Relaxed structures from a DFT study of one HF molecule in hydrogenated amorphous silicon nitride (SiN:H) with 20% H (modelled as Si44N62H26)

They can include metastable forms, forms that only their symmetry keeps from distorting, and reference structures, such as a clean host or a free molecule. Many lattices were held, and may come from another functional. Learned potentials proposed many of the starting structures, and made any amorphous part.

A cell of the film with one added HF (1 F, 27 H, 62 N and 44 Si atoms), relaxed in r2SCAN+rVV10:
134
Lattice="11.3956 -0.1484 0.1518 -0.1483 11.091 -0.0746 0.1514 -0.0749 10.7624" pbc="T T T"
N 1.524 4.752 0.12
N 7.651 5.662 0.213
N 1.587 10.485 0.339
Si 8.615 2.43 0.394
N 5.603 3.997 0.463
Si 3.835 7.234 0.507
N 6.025 10.24 0.461
H 2.587 10.483 0.539
N 9.83 1.223 0.569
Si 11.027 2.417 0.747
N 9.767 3.665 0.909
Si 6.65 6.907 0.964
N 7.215 1.721 1.097
H 3.622 5.917 1.111
N 0.732 7.424 1.076
Si 7.54 9.733 1.121
Si 0.707 9.251 1.215
N 10.549 9.882 1.348
Si 8.81 5.01 1.444
N 3.289 3.067 1.485
H 3.512 8.294 1.484
Si 1.714 3.871 1.594
N 7.614 8.13 1.702
N 0.709 2.442 1.891
Si 5.972 4.465 2.162
N 9.644 6.289 2.237
N 5.775 6.183 2.294
Si -0.021 6.432 2.326
N 8.062 10.766 2.449
N 7.699 4.28 2.579
N 0.636 4.854 2.556
Si 7.183 1.137 2.748
Si 9.755 10.371 2.827
H 5.016 0.081 2.925
N 5.398 1.034 2.942
Si 4.103 2.24 2.886
N 1.271 9.319 2.854
Si 8.686 7.585 2.993
H 1.314 10.322 3.025
Si 0.957 1.603 3.32
H 2.77 9.353 3.308
N 5.018 3.68 3.422
N 2.706 1.412 3.545
N 9.774 8.808 3.579
N 11.216 0.165 3.734
F 3.609 9.763 3.662
H 5.244 8.318 3.757
Si 5.842 6.984 3.862
N 0.22 7.061 3.885
Si 0.007 8.709 3.931
N 7.906 2.032 4.095
Si 0.148 4.196 4.103
Si 8.195 3.8 4.178
N 7.551 7.15 4.219
H 2.984 0.73 4.255
N 0.424 2.591 4.604
N 9.841 4.38 4.778
Si 5.298 4.354 5.01
N 1.454 4.92 4.995
N 4.898 6.087 5.078
H 7.89 6.702 5.068
N 7.007 4.393 5.306
Si 1.04 6.517 5.263
N 9.302 0.022 5.433
N 0.247 9.472 5.445
Si 10.858 10.901 5.356
Si 8.019 1.202 5.635
N 2.362 7.535 5.563
H 6.855 10.19 5.574
H 1.841 4.457 5.815
H 8.78 10.374 5.953
H 2.684 10.183 6.147
N 6.906 -0.028 6.169
Si 0.572 2.43 6.299
H 4.97 2.455 6.33
N 4.631 3.423 6.326
Si 3.798 6.776 6.257
Si 1.773 9.04 6.258
Si 10.168 4.919 6.463
N 0.194 0.774 6.673
N 11.221 6.337 6.672
H 1.97 2.618 6.77
H 4.327 0.034 6.946
N 7.811 2.438 6.912
Si 7.356 4.129 6.982
N 11.003 3.539 7.144
H 9.665 9.129 7.114
N 8.713 5.149 7.318
N 3.493 5.482 7.397
N 4.19 8.059 7.357
H 5.172 8.259 7.57
N 4.87 0.404 7.727
N 9.267 9.849 7.719
Si 6.288 10.869 7.734
H 8.555 6.01 7.836
Si 4.493 4.175 7.904
N 1.531 8.491 7.904
H 2.379 1.141 7.976
H 11.432 3.863 8.016
Si 0.141 7.402 7.971
Si 10.547 0.059 8.133
H 10.226 2.284 8.196
H 3.113 5.919 8.241
H 1.485 4.204 8.335
N 6.213 4.444 8.354
H 10.377 8.056 8.413
N 9.72 1.449 8.527
Si 8.131 1.947 8.529
N 6.552 9.293 8.516
N 2.493 0.48 8.74
Si 3.092 8.37 8.689
H 8.424 7.632 8.923
Si 8.248 9.102 8.895
N 7.106 0.739 9.09
Si 4.067 0.213 9.21
N 3.675 3.462 9.307
N 0.291 6.308 9.259
N 11.177 10.601 9.474
Si 1.947 3.581 9.558
N 3.999 9.603 9.578
N 8.102 3.133 9.748
H 10.819 5.677 9.652
Si 1.33 0.447 9.934
N 2.871 7.152 9.919
Si 6.94 4.362 10.003
Si 5.589 9.09 9.987
N 0.984 2.206 10.07
N 8.639 9.791 10.417
N 4.792 1.227 10.462
Si 1.43 6.38 10.502
Si 6.426 0.724 10.72
N 5.604 7.488 10.651
Si 4.414 2.911 10.797
Si 10.07 10.603 10.765

A cell of the film with one added HF (1 F, 27 H, 62 N and 44 Si atoms), relaxed in r2SCAN+rVV10:
134
Lattice="11.3956 -0.1484 0.1518 -0.1483 11.091 -0.0746 0.1514 -0.0749 10.7624" pbc="T T T"
N 1.525 4.755 0.122
N 7.644 5.661 0.204
N 1.599 10.504 0.347
Si 8.627 2.435 0.361
N 9.836 1.227 0.546
N 5.599 3.997 0.457
Si 3.82 7.251 0.519
N 6.028 10.242 0.45
H 2.6 10.509 0.541
Si 11.032 2.419 0.741
N 9.766 3.67 0.893
Si 6.644 6.908 0.955
N 7.233 1.725 1.066
H 3.606 5.938 1.13
N 0.711 7.426 1.081
Si 7.543 9.735 1.112
Si 0.731 9.274 1.249
N 10.56 9.886 1.33
Si 8.804 5.01 1.438
N 3.283 3.059 1.472
H 3.511 8.32 1.495
Si 1.707 3.871 1.594
N 7.608 8.132 1.689
N 0.709 2.435 1.889
Si 5.965 4.468 2.155
N 9.625 6.286 2.243
N 5.77 6.186 2.287
Si -0.034 6.436 2.333
N 8.069 10.771 2.435
N 7.691 4.277 2.571
N 0.626 4.852 2.556
Si 7.202 1.148 2.715
Si 9.77 10.362 2.8
H 5.048 0.108 2.885
N 5.415 1.062 2.876
Si 4.099 2.243 2.865
N 1.276 9.278 2.865
Si 8.675 7.594 2.991
H 1.713 10.154 3.131
Si 0.961 1.574 3.309
N 5.004 3.687 3.415
N 2.719 1.379 3.528
N 9.77 8.812 3.565
N 11.187 0.168 3.733
H 5.161 8.324 3.717
Si 5.806 7.002 3.845
N 0.172 7.053 3.899
Si 0.018 8.718 3.919
N 7.897 2.032 4.083
Si 0.151 4.183 4.1
Si 8.19 3.807 4.171
N 7.511 7.196 4.212
H 3.001 0.816 4.338
N 0.457 2.58 4.598
N 9.837 4.357 4.777
F 4.476 10.578 4.935
Si 5.284 4.368 4.998
N 1.443 4.924 4.996
N 4.879 6.101 5.07
H 7.839 6.776 5.08
N 6.995 4.399 5.295
Si 1.018 6.52 5.261
H 5.369 10.839 5.312
Si 10.849 10.905 5.35
N 9.296 0.057 5.495
N 0.213 9.468 5.45
Si 8.016 1.214 5.617
N 2.337 7.541 5.567
H 7.104 10.128 5.65
H 1.835 4.466 5.817
N 6.879 -0.092 6.116
H 8.842 10.464 6.12
H 2.624 10.193 6.179
Si 0.586 2.422 6.294
H 4.941 2.466 6.318
N 4.618 3.438 6.317
Si 3.774 6.785 6.253
Si 1.736 9.041 6.267
Si 10.165 4.905 6.459
N 0.21 0.767 6.669
N 11.209 6.324 6.681
H 1.979 2.617 6.779
N 7.77 2.427 6.895
H 4.314 -0.006 6.957
Si 7.337 4.13 6.971
N 11.006 3.526 7.137
H 9.696 9.113 7.136
N 8.704 5.131 7.306
N 3.479 5.489 7.393
N 4.171 8.062 7.358
H 5.154 8.25 7.57
N 4.881 0.39 7.71
N 9.271 9.84 7.717
Si 6.29 10.841 7.741
Si 4.481 4.185 7.899
H 8.571 5.964 7.875
N 1.511 8.481 7.914
H 2.381 1.143 7.97
H 11.44 3.853 8.005
Si 0.131 7.384 7.981
Si 10.559 0.062 8.128
H 10.217 2.283 8.157
H 3.097 5.925 8.238
H 1.481 4.213 8.335
N 6.201 4.448 8.345
H 10.364 8.035 8.428
N 9.713 1.448 8.499
Si 8.125 1.945 8.51
N 6.559 9.275 8.513
N 2.503 0.49 8.738
Si 3.076 8.372 8.692
H 8.427 7.62 8.933
Si 8.257 9.089 8.9
N 7.115 0.725 9.073
Si 4.077 0.217 9.2
N 3.67 3.466 9.3
N 0.285 6.292 9.266
N 11.187 10.606 9.465
Si 1.944 3.59 9.557
N 4 9.607 9.57
N 8.096 3.136 9.722
H 10.822 5.648 9.659
Si 1.34 0.452 9.933
N 2.858 7.162 9.93
Si 6.933 4.363 9.993
Si 5.584 9.085 9.985
N 0.987 2.211 10.065
N 4.804 1.234 10.444
N 8.644 9.795 10.41
Si 1.417 6.387 10.516
N 5.593 7.487 10.65
Si 6.433 0.724 10.707
Si 4.411 2.912 10.786
Si 10.079 10.604 10.753

A cell of the film with one added HF (1 F, 27 H, 62 N and 44 Si atoms), relaxed in r2SCAN+rVV10:
134
Lattice="11.4759 -0.229 0.0506 -0.2291 11.1888 0.0693 0.0506 0.0698 11.2441" pbc="T T T"
N 0.886 3.97 0.118
Si 1.271 8.441 0.083
F 4.585 5.559 0.189
N 10.546 1.535 0.317
H 2.94 1.782 0.287
Si 6.809 8.441 0.338
N 8.272 9.401 0.338
N 1.125 6.789 0.517
N 5.548 9.64 0.545
H 0.167 9.261 0.62
H 8.764 4.003 0.681
N 2.809 8.971 0.705
N 9.77 4.129 0.823
N 2.575 1.914 1.227
H 6.034 6.615 1.431
Si 1.491 3.232 1.55
H 5.029 1.122 1.694
N 6.6 7.426 1.683
Si 10.387 1.188 1.96
Si 8.779 9.695 2.031
Si 1.24 6.27 2.15
N 4.643 0.349 2.245
Si 5.485 10.124 2.255
N 1.963 4.689 2.379
Si 9.878 4.865 2.387
Si 2.833 8.987 2.445
N 10.262 10.633 2.369
Si 2.929 0.76 2.477
H 9.068 1.59 2.504
N 0.199 2.391 2.508
N 8.274 5.547 2.705
N 11.068 6.123 2.714
N 9.053 8.175 2.763
N 1.81 10.418 2.791
H 2.807 4.678 2.949
H 4.841 6.298 2.922
Si 7.706 7.14 2.91
N 7.194 10.197 2.871
N 2.199 7.448 2.982
N 4.486 8.962 3.091
Si 0.141 10.419 3.451
Si 10.307 7.394 3.653
N 2.458 1.817 3.795
Si 5.134 7.451 3.798
Si 0.782 2.032 4.048
N 9.743 3.985 3.959
H 4.713 0.775 4.245
Si 8.533 5.148 4.338
N 6.776 7.335 4.417
N 11.174 8.714 4.357
H 7.296 1.686 4.515
N 0.365 0.448 4.643
Si 2.532 7.233 4.641
Si 7.424 10.606 4.596
N 6.835 0.849 4.866
N 9.491 6.517 4.897
N 9.217 -0.06 4.982
H 9.724 10.436 5.057
N 4.378 0.774 5.211
H 5.424 4.837 5.199
H 7.408 4.77 5.164
N 4.156 7.085 5.158
N 0.468 3.248 5.258
N 1.744 5.869 5.326
Si 3.055 1.729 5.384
N 2.061 8.718 5.367
Si 10.284 3.576 5.53
N 3.284 3.391 5.794
Si 1.778 4.221 5.824
Si 0.451 8.81 5.887
H 2.752 9.08 6.018
N 7.002 9.545 5.951
N 8.916 2.648 6.099
Si 7.091 7.831 6.114
Si 5.728 1.113 6.152
Si 4.826 4.013 6.263
Si 0.574 0.39 6.372
Si 9.208 0.981 6.35
Si 9.905 6.415 6.54
N 2.044 1.171 6.644
N 5.983 2.774 6.626
Si 4.33 6.798 6.833
N -0.044 7.409 6.781
N 10.33 4.739 6.887
Si 1.365 6.457 6.912
Si 7.62 3.294 7.11
H 7.503 4.758 7.132
N 8.436 7.152 7.064
N 0.331 9.988 7.083
N 10.714 0.902 7.181
N 5.783 7.563 7.342
N 5.501 -0.006 7.503
N 7.965 0.615 7.451
N 1.443 4.739 7.542
N 4.325 5.159 7.475
N 2.779 7.29 7.509
Si 6.807 10.379 7.478
H 2.272 1.461 7.591
H 8.206 7.146 8.058
Si 11.197 4.301 8.376
Si 2.993 4.787 8.534
H 4.355 1.963 8.679
N 7.958 2.912 8.762
Si 0.215 9.737 8.813
Si 10.782 1.071 8.887
N 7.184 9.454 8.893
Si 5.041 0.707 9.027
Si 5.972 8.15 8.971
Si 7.91 1.246 9.074
H 3.126 3.454 9.133
N 10.888 2.795 9.241
Si 2.815 7.669 9.154
N 0.596 0.212 9.309
N 10.125 8.963 9.394
H 7.608 3.569 9.453
N 11.281 5.465 9.546
H 10.075 7.949 9.536
N 9.298 0.362 9.625
N 4.323 8.407 9.583
N 1.436 8.676 9.588
N 2.669 5.957 9.791
H 2.768 11.115 9.829
Si 8.72 9.838 9.895
N 6.491 0.927 9.958
N 3.737 11.068 10.153
H 0.772 0.305 10.313
N 6.757 7.363 10.273
Si 1.07 5.626 10.587
H 6.281 6.524 10.616
H 6.532 0.257 10.732
H 3.832 5.772 10.848
Si 4.122 9.564 10.906
H 9.946 1.041 10.992
Si 10.853 3.209 10.988

A cell of the film with one added HF (1 F, 27 H, 62 N and 44 Si atoms), relaxed in r2SCAN+rVV10:
134
Lattice="11.4759 -0.229 0.0506 -0.2291 11.1888 0.0693 0.0506 0.0698 11.2441" pbc="T T T"
N 0.896 3.973 0.111
Si 1.268 8.442 0.079
N 10.546 1.558 0.305
H 2.934 1.771 0.28
Si 6.819 8.447 0.343
N 8.277 9.411 0.342
N 1.1 6.795 0.516
N 5.55 9.633 0.546
H 8.771 4.039 0.646
H 0.174 9.277 0.616
N 2.811 8.964 0.705
N 9.774 4.137 0.832
F 6.738 4.56 0.963
N 2.575 1.91 1.222
H 6.138 6.577 1.426
Si 1.495 3.233 1.538
H 5.035 1.127 1.701
H 7.315 4.908 1.723
N 6.622 7.432 1.693
Si 10.389 1.201 1.945
Si 8.788 9.707 2.028
Si 1.246 6.27 2.139
N 4.645 0.351 2.245
Si 5.484 10.126 2.253
N 1.973 4.69 2.363
Si 9.908 4.851 2.392
Si 2.832 8.987 2.442
N 10.268 10.644 2.362
Si 2.93 0.761 2.474
H 9.069 1.592 2.495
N 0.197 2.402 2.502
N 8.259 5.552 2.693
N 11.076 6.116 2.73
N 9.074 8.185 2.763
N 1.812 10.42 2.789
H 4.856 6.298 2.916
Si 7.718 7.185 2.94
N 7.195 10.188 2.874
H 2.757 4.659 3.011
N 2.202 7.447 2.978
N 4.488 8.961 3.088
Si 0.143 10.424 3.446
Si 10.322 7.397 3.655
N 2.454 1.819 3.79
Si 5.133 7.453 3.797
Si 0.778 2.035 4.041
N 9.726 3.98 3.956
H 4.708 0.775 4.245
Si 8.52 5.138 4.339
N 6.776 7.344 4.424
N 11.18 8.717 4.357
H 7.276 1.684 4.503
N 0.361 0.451 4.639
Si 2.535 7.232 4.637
Si 7.418 10.605 4.6
N 6.829 0.847 4.87
N 9.473 6.514 4.877
N 9.211 -0.066 4.984
H 7.377 4.763 5.14
H 9.722 10.435 5.055
N 4.371 0.776 5.211
N 0.458 3.251 5.25
H 5.416 4.838 5.213
N 4.16 7.082 5.154
N 1.748 5.868 5.319
Si 3.048 1.732 5.382
N 2.067 8.722 5.357
Si 10.275 3.57 5.533
N 3.274 3.393 5.793
Si 1.768 4.222 5.828
Si 0.46 8.812 5.886
H 2.756 9.076 6.014
N 6.989 9.548 5.957
N 8.907 2.644 6.1
Si 7.086 7.838 6.126
Si 5.719 1.112 6.155
Si 4.813 4.013 6.275
Si 0.569 0.389 6.369
Si 9.199 0.976 6.352
Si 9.903 6.415 6.526
N 2.035 1.176 6.64
N 5.974 2.773 6.63
Si 4.325 6.796 6.835
N -0.044 7.403 6.765
N 10.315 4.741 6.878
Si 1.375 6.46 6.907
Si 7.611 3.291 7.117
H 7.498 4.757 7.12
N 8.445 7.167 7.055
N 0.333 9.987 7.082
N 10.706 0.894 7.178
N 5.786 7.549 7.347
N 5.49 -0.006 7.505
N 7.956 0.613 7.454
N 1.425 4.744 7.535
N 4.308 5.159 7.482
N 2.783 7.311 7.497
Si 6.795 10.38 7.487
H 2.261 1.47 7.587
H 8.237 7.186 8.053
Si 11.183 4.299 8.372
Si 2.976 4.796 8.554
H 4.343 1.96 8.688
N 7.95 2.915 8.768
Si 0.218 9.736 8.814
Si 10.779 1.067 8.884
N 7.173 9.449 8.9
Si 5.033 0.704 9.031
Si 5.968 8.133 8.979
Si 7.905 1.248 9.077
H 3.102 3.452 9.129
N 10.885 2.788 9.225
Si 2.81 7.644 9.16
N 0.594 0.211 9.306
N 10.123 8.962 9.39
H 7.594 3.559 9.47
H 10.075 7.949 9.541
N 9.294 0.361 9.623
N 11.232 5.424 9.581
N 4.325 8.391 9.589
N 1.437 8.677 9.586
N 2.606 5.972 9.75
H 2.766 11.101 9.83
Si 8.719 9.839 9.893
N 6.486 0.92 9.954
N 3.734 11.058 10.155
H 0.773 0.308 10.309
N 6.783 7.365 10.28
Si 1.073 5.631 10.578
H 6.492 6.445 10.61
H 6.528 0.266 10.74
Si 4.122 9.553 10.903
H 9.94 1.066 10.985
Si 10.858 3.238 10.967

A cell of the film with one added HF (1 F, 27 H, 62 N and 44 Si atoms), relaxed in r2SCAN+rVV10:
134
Lattice="11.4759 -0.229 0.0506 -0.2291 11.1888 0.0693 0.0506 0.0698 11.2441" pbc="T T T"
N 0.873 3.981 0.116
Si 1.266 8.446 0.076
N 10.543 1.546 0.308
H 2.951 1.797 0.287
F 6.569 2.874 0.324
Si 6.814 8.445 0.337
N 8.274 9.405 0.338
N 1.101 6.8 0.511
N 5.551 9.643 0.536
H 0.173 9.284 0.611
N 2.808 8.971 0.702
H 8.741 3.85 0.758
N 9.734 4.106 0.836
N 2.573 1.923 1.223
H 6.129 6.564 1.432
Si 1.483 3.239 1.54
N 6.612 7.423 1.677
H 5.066 1.17 1.771
Si 10.386 1.198 1.952
Si 8.784 9.703 2.031
Si 1.228 6.274 2.138
N 4.65 0.365 2.253
Si 5.482 10.138 2.251
N 1.963 4.696 2.363
Si 9.859 4.864 2.382
Si 2.827 8.99 2.441
N 10.264 10.64 2.363
Si 2.931 0.771 2.472
H 9.069 1.593 2.502
N 0.201 2.391 2.504
N 8.263 5.558 2.716
N 11.056 6.121 2.708
N 9.056 8.187 2.767
N 1.813 10.427 2.784
H 4.842 6.307 2.909
Si 7.712 7.154 2.921
N 7.191 10.199 2.867
H 2.749 4.667 3.007
N 2.193 7.45 2.975
N 4.486 8.965 3.078
Si 0.143 10.423 3.444
Si 10.309 7.396 3.65
N 2.458 1.821 3.794
Si 5.13 7.458 3.793
Si 0.78 2.035 4.044
N 9.729 3.987 3.96
H 4.697 0.749 4.255
Si 8.529 5.156 4.344
N 6.771 7.348 4.415
N 11.178 8.717 4.35
H 7.261 1.687 4.483
N 0.365 0.449 4.64
Si 2.528 7.235 4.633
Si 7.42 10.608 4.593
N 6.83 0.849 4.869
N 9.49 6.528 4.897
N 9.213 -0.064 4.98
H 9.725 10.438 5.047
N 4.154 7.087 5.15
N 4.368 0.771 5.223
H 5.417 4.843 5.206
H 7.41 4.788 5.184
N 0.459 3.25 5.254
N 1.744 5.871 5.32
Si 3.049 1.733 5.386
N 2.063 8.724 5.354
Si 10.274 3.579 5.528
N 3.275 3.394 5.797
Si 1.766 4.224 5.827
Si 0.454 8.811 5.881
H 2.75 9.074 6.015
N 6.992 9.548 5.95
N 8.909 2.647 6.103
Si 7.087 7.833 6.113
Si 5.723 1.123 6.15
Si 9.207 0.981 6.345
Si 4.814 4.021 6.269
Si 0.572 0.39 6.368
Si 9.905 6.42 6.539
N 2.037 1.181 6.647
N 5.976 2.78 6.625
Si 4.322 6.802 6.829
N -0.042 7.41 6.779
N 10.314 4.742 6.885
Si 1.371 6.462 6.909
Si 7.613 3.295 7.115
N 8.435 7.161 7.063
N 0.333 9.988 7.078
N 10.71 0.897 7.178
H 7.504 4.759 7.153
N 5.78 7.562 7.339
N 7.963 0.606 7.446
N 5.503 0.007 7.513
N 1.426 4.745 7.536
N 4.311 5.165 7.479
N 2.782 7.313 7.496
Si 6.8 10.375 7.475
H 2.225 1.524 7.585
H 8.205 7.151 8.057
Si 11.181 4.303 8.375
Si 2.976 4.8 8.549
H 4.4 2.001 8.723
N 7.934 2.893 8.766
Si 0.221 9.735 8.808
Si 10.787 1.07 8.885
N 7.163 9.468 8.906
Si 5.034 0.711 9.026
Si 5.959 8.146 8.968
Si 7.93 1.232 9.059
H 3.106 3.455 9.124
N 10.877 2.791 9.231
Si 2.806 7.643 9.159
N 0.597 0.21 9.306
N 10.127 8.955 9.386
H 7.694 3.567 9.486
H 10.084 7.941 9.534
N 9.302 0.35 9.62
N 11.232 5.438 9.573
N 4.32 8.398 9.586
N 1.439 8.68 9.584
N 2.606 5.971 9.751
H 2.772 11.114 9.825
Si 8.727 9.829 9.894
N 6.5 0.933 9.998
N 3.741 11.066 10.15
H 0.772 0.303 10.311
N 6.777 7.371 10.263
Si 1.065 5.634 10.576
H 6.444 6.462 10.579
H 6.546 0.146 10.666
H 6.499 2.161 10.95
Si 4.118 9.556 10.901
H 9.94 1.053 10.992
Si 10.838 3.232 10.98

A cell of the film with one added HF (1 F, 27 H, 62 N and 44 Si atoms), relaxed in r2SCAN+rVV10:
134
Lattice="11.4759 -0.229 0.0506 -0.2291 11.1888 0.0693 0.0506 0.0698 11.2441" pbc="T T T"
N 0.97 3.944 0.126
Si 1.262 8.424 0.079
H 8.546 4.684 0.157
N 10.536 1.671 0.262
H 2.923 1.767 0.297
Si 6.807 8.453 0.338
N 8.263 9.426 0.34
N 1.113 6.775 0.521
N 5.538 9.639 0.541
H 0.155 9.238 0.621
N 2.798 8.965 0.695
N 9.711 4.111 0.87
H 9.099 3.327 1.144
N 2.593 1.912 1.248
H 6.212 6.536 1.384
Si 1.501 3.22 1.57
H 5.02 1.123 1.696
N 6.613 7.425 1.677
Si 10.409 1.215 1.886
Si 8.775 9.726 2.018
Si 1.232 6.27 2.155
Si 5.476 10.13 2.249
N 4.641 0.351 2.254
N 10.271 10.661 2.325
H 9.077 1.598 2.442
N 1.948 4.689 2.403
Si 9.864 4.911 2.425
Si 2.827 8.99 2.434
Si 2.931 0.76 2.493
N 0.196 2.394 2.504
N 8.267 5.593 2.732
N 11.053 6.157 2.708
N 9.054 8.217 2.773
N 1.809 10.421 2.79
H 4.851 6.296 2.907
Si 7.708 7.187 2.926
N 7.179 10.203 2.864
N 2.194 7.452 2.974
H 2.71 4.663 3.078
N 4.48 8.961 3.08
Si 0.137 10.433 3.435
Si 10.299 7.425 3.658
N 2.442 1.823 3.804
Si 5.134 7.453 3.784
Si 0.762 2.031 4.048
N 9.72 4.013 3.965
H 4.703 0.806 4.25
Si 8.514 5.186 4.359
N 6.771 7.362 4.419
N 11.174 8.731 4.356
H 7.284 1.7 4.515
N 0.352 0.446 4.634
Si 2.538 7.238 4.627
Si 7.4 10.62 4.589
N 6.816 0.865 4.861
N 9.495 6.544 4.906
N 9.195 -0.047 4.957
H 9.704 10.452 5.034
N 4.159 7.085 5.145
N 4.366 0.798 5.215
H 5.394 4.83 5.19
H 7.394 4.806 5.19
N 0.442 3.253 5.258
N 1.741 5.874 5.307
Si 3.033 1.737 5.396
N 2.058 8.715 5.357
Si 10.259 3.582 5.53
N 3.254 3.399 5.816
Si 1.75 4.229 5.826
Si 0.451 8.811 5.884
H 2.744 9.072 6.015
N 6.981 9.565 5.951
N 8.903 2.652 6.093
Si 7.084 7.855 6.119
Si 5.717 1.131 6.157
Si 9.185 0.981 6.337
Si 4.807 4.017 6.27
Si 0.558 0.374 6.362
Si 9.9 6.428 6.547
N 2.018 1.171 6.644
N 5.972 2.788 6.637
Si 4.331 6.808 6.824
N -0.041 7.407 6.799
N 10.306 4.749 6.893
Si 1.388 6.482 6.886
Si 7.614 3.299 7.131
H 7.5 4.764 7.141
N 8.436 7.177 7.067
N 0.337 9.976 7.084
N 10.682 0.847 7.16
N 5.784 7.561 7.339
N 7.937 0.635 7.442
N 5.474 0.01 7.502
N 1.404 4.78 7.541
N 4.304 5.172 7.471
N 2.79 7.322 7.487
Si 6.779 10.401 7.478
H 2.243 1.445 7.597
H 8.2 7.169 8.06
Si 11.188 4.235 8.345
Si 2.974 4.801 8.533
H 4.337 1.975 8.697
N 7.978 2.919 8.766
Si 0.2 9.712 8.811
Si 10.774 1.022 8.864
N 7.153 9.479 8.887
Si 5.03 0.719 9.034
Si 5.965 8.149 8.969
Si 7.907 1.262 9.072
H 3.09 3.458 9.109
Si 2.807 7.656 9.148
N 10.944 2.718 9.151
N 0.586 0.177 9.304
N 10.097 8.954 9.383
H 7.751 3.611 9.483
H 10.021 7.944 9.532
N 9.287 0.357 9.615
N 4.314 8.405 9.579
N 1.41 8.645 9.583
N 2.581 5.979 9.721
N 11.163 5.141 9.767
H 2.759 11.12 9.832
Si 8.695 9.844 9.887
N 6.485 0.933 9.953
N 3.728 11.07 10.155
H 0.75 0.285 10.309
N 6.787 7.411 10.263
H 6.803 6.423 10.516
Si 1.131 5.585 10.622
H 6.531 0.266 10.728
Si 10.917 3.37 10.841
H 9.928 1.182 10.949
F 7.696 4.866 10.9
Si 4.113 9.562 10.897

A cell of the film with one added HF (1 F, 27 H, 62 N and 44 Si atoms), relaxed in r2SCAN+rVV10:
134
Lattice="11.4759 -0.229 0.0506 -0.2291 11.1888 0.0693 0.0506 0.0698 11.2441" pbc="T T T"
N 0.896 3.996 0.132
Si 1.275 8.465 0.1
N 10.541 1.576 0.328
H 2.946 1.794 0.303
Si 6.821 8.475 0.363
N 8.283 9.429 0.36
N 1.113 6.818 0.535
H 0.18 9.299 0.636
N 5.554 9.661 0.569
H 8.771 3.964 0.747
N 2.817 8.988 0.728
N 9.772 4.151 0.851
N 2.585 1.935 1.243
H 6.124 6.604 1.47
Si 1.499 3.254 1.56
N 6.624 7.454 1.71
H 5.065 1.183 1.803
Si 10.393 1.221 1.971
Si 8.795 9.727 2.051
Si 1.246 6.294 2.161
N 4.658 0.377 2.288
Si 5.491 10.152 2.279
N 1.976 4.714 2.382
Si 9.887 4.893 2.408
N 10.276 10.664 2.379
Si 2.94 0.789 2.499
H 9.078 1.615 2.53
N 0.208 2.417 2.521
Si 2.837 9.01 2.466
N 8.283 5.582 2.73
N 11.077 6.149 2.739
N 9.07 8.212 2.791
N 1.822 10.445 2.811
H 4.867 6.316 2.944
Si 7.73 7.178 2.946
N 7.202 10.222 2.89
H 2.754 4.676 3.037
N 2.21 7.467 2.999
N 4.495 8.981 3.109
F 5.648 3.329 3.216
Si 0.149 10.449 3.467
Si 10.324 7.422 3.676
N 2.462 1.847 3.812
Si 5.147 7.481 3.822
H 5.577 4.028 3.851
N 9.753 4.015 3.979
Si 0.786 2.058 4.061
H 6.888 1.614 4.242
H 4.701 0.783 4.267
Si 8.548 5.176 4.359
N 6.786 7.361 4.443
N 11.192 8.741 4.376
Si 7.438 10.615 4.619
N 0.372 0.476 4.657
Si 2.542 7.252 4.657
N 6.853 0.846 4.908
N 9.499 6.551 4.92
N 9.235 -0.073 5.005
H 9.726 10.406 5.12
N 4.382 0.817 5.237
H 5.41 4.84 5.229
H 7.42 4.802 5.185
N 4.17 7.093 5.173
N 0.47 3.272 5.273
N 1.754 5.891 5.343
Si 3.052 1.757 5.403
N 2.079 8.741 5.38
Si 10.288 3.597 5.549
N 3.281 3.417 5.82
Si 1.772 4.245 5.852
Si 0.47 8.834 5.905
H 2.767 9.097 6.036
N 7.018 9.558 5.982
N 8.924 2.669 6.113
Si 7.106 7.849 6.146
Si 5.734 1.119 6.182
Si 9.197 1 6.347
Si 4.812 4.014 6.321
Si 0.571 0.415 6.387
Si 9.919 6.439 6.562
N 2.039 1.2 6.661
N 5.983 2.789 6.651
N -0.029 7.432 6.8
N 10.331 4.763 6.904
Si 1.383 6.484 6.932
Si 4.336 6.824 6.855
Si 7.628 3.309 7.119
H 7.503 4.773 7.144
N 8.448 7.167 7.093
N 0.343 10.012 7.099
N 10.703 0.915 7.19
N 5.794 7.577 7.367
N 5.499 -0.004 7.525
N 7.952 0.638 7.459
N 4.327 5.184 7.503
N 2.796 7.33 7.52
Si 6.811 10.391 7.505
H 2.27 1.48 7.611
N 1.44 4.767 7.559
H 8.22 7.158 8.087
Si 11.193 4.321 8.395
Si 2.986 4.821 8.574
H 4.345 1.969 8.689
N 7.968 2.931 8.771
Si 0.227 9.76 8.831
Si 10.782 1.091 8.894
N 7.187 9.471 8.924
Si 5.038 0.719 9.045
Si 5.972 8.168 8.995
Si 7.911 1.267 9.085
H 3.125 3.478 9.149
N 10.892 2.81 9.248
Si 2.818 7.669 9.183
N 0.597 0.237 9.321
N 10.134 8.985 9.41
H 7.667 3.604 9.466
N 9.297 0.382 9.635
N 11.247 5.455 9.596
H 10.086 7.971 9.557
N 4.331 8.42 9.611
N 1.447 8.702 9.606
N 2.622 5.994 9.775
Si 8.73 9.86 9.914
H 2.77 11.128 9.854
N 6.49 0.951 9.968
N 3.739 11.084 10.177
H 0.773 0.336 10.325
N 6.776 7.389 10.298
Si 1.081 5.654 10.598
H 6.393 6.504 10.625
H 6.533 0.297 10.755
Si 4.126 9.58 10.927
H 9.947 1.079 11.004
Si 10.86 3.253 10.992
